Relaxed surfaces of Cs2Te2S (Cc)

Miller indices refer to the conventional cell with roughly a = 8.2 Å, b = 11.7 Å, c = 8.4 Å, beta = 93.0°. A slab's termination, or an adsorbate's site, needn't be the most stable one. Unless it was free, the lattice is the bulk crystal's, which may come from another functional.

A (001) slab (8 Cs, 4 S and 8 Te atoms), relaxed in r2SCAN+rVV10 with the first 8 atoms held:
20
Lattice="7.1537 0 0 -2.3855 6.7443 0 0 0 31.8345" pbc="T T F"
Te -0.335 2.605 13.68
S 1.891 6.269 13.786
Cs -1.54 5.931 14.865
Te 4.909 1.301 15.292
Cs 1.811 4.068 16.543
Te 2.637 0.651 17.856
S 5.35 3.972 17.963
Cs 6.175 0.624 19.041
Cs 1.37 3.758 8.213
Te 2.495 0.397 9.357
S 5.239 3.733 9.676
Cs 6.02 0.384 10.671
Te -0.477 5.019 11.114
Cs 3.151 2.872 12.341
Te -0.34 5.174 19.456
Cs 3.257 3.082 20.782
S 2.088 6.203 21.864
Te -0.319 2.76 22.226
Cs -1.096 6.244 23.26
Te 5.044 1.102 23.503

A (101) slab (16 Cs, 8 S and 16 Te atoms), relaxed in r2SCAN+rVV10 with the first 10 atoms held:
40
Lattice="11.5783 0 0 0 11.6826 0 0 0 28.1175" pbc="T T F"
Cs 1.098 1.16 13.267
Cs 6.887 4.682 13.267
Te 7.235 8.425 13.521
Te 1.446 9.099 13.521
Te 4.571 7.619 13.969
Te 10.361 9.905 13.969
S 4.546 2.075 14.149
S 10.335 3.766 14.149
Cs 7.812 0.87 14.727
Cs 2.023 4.971 14.727
Cs 2.047 1.535 8.386
S 10.296 1.918 8.426
S 4.506 3.923 8.426
Cs 7.836 4.306 8.386
Cs 3.943 7.005 10.221
Cs 9.732 10.519 10.221
Te 10.051 2.526 10.732
Te 4.262 3.315 10.732
Te 7.355 1.707 11.012
Te 1.566 4.135 11.012
S 7.395 7.909 11.156
S 1.606 9.615 11.156
Cs 10.58 6.631 11.967
Cs 4.791 10.893 11.967
Cs 9.626 7.073 16.448
Cs 3.837 10.451 16.448
Te 4.386 2.573 16.489
Te 10.175 3.268 16.489
Te 1.697 1.902 17.033
Te 7.486 3.939 17.033
S 1.63 7.632 17.051
S 7.419 9.891 17.051
Cs 5.059 6.78 17.697
Cs 10.848 10.744 17.697
Cs 6.601 1.097 19.386
Cs 0.812 4.744 19.386
Te 1.535 8.306 19.387
Te 7.324 9.218 19.387
Te 10.45 7.808 20.047
Te 4.661 9.716 20.047

A (11-2) slab (16 Cs, 8 S and 16 Te atoms), relaxed in r2SCAN+rVV10 with the first 17 atoms held:
40
Lattice="7.1537 0 0 2.5222 16.0335 0 0 0 29.4606" pbc="T T F"
S 7.663 14.963 12.369
Cs 3.158 9.265 12.52
Cs 7.86 5.431 13.108
Cs 3.58 2.391 13.218
Te 7.222 11.291 13.258
S 6.589 8.991 13.617
Cs 4.124 14.305 13.631
Te 7.196 1.796 14.244
Te 4.218 6.485 15.217
Te 1.978 11.565 15.313
S 2.755 4.686 15.883
Cs 7.926 15.021 16.034
Cs 5.474 11.188 16.621
Cs 8.348 8.147 16.731
Te 2.314 1.015 16.771
Cs 6.37 4.028 17.145
S 4.204 14.748 17.131
Te 4.173 10.721 8.321
Te 6.414 0.074 8.481
Cs 5.703 3.604 9.008
S 2.776 8.972 9.142
Cs 5.373 15.949 9.627
Cs 8.51 12.69 9.732
Te 2.662 5.743 9.888
S 1.912 3.482 10.087
Cs 6.552 8.513 10.068
Te 4.959 12.047 10.616
Te 6.56 0.6 11.348
Te 4.411 5.882 12.041
Te 4.788 7.58 18.022
Te 1.997 12.242 18.791
Te 4.184 1.269 18.963
S 7.574 10.473 19.3
Cs 2.899 4.662 19.653
Cs 0.493 0.623 20.011
Te 6.71 6.957 20.031
Cs 6.041 13.673 20.146
S 6.462 4.665 20.56
Cs 3.253 9.508 21.013
Te 2.499 13.142 21.4
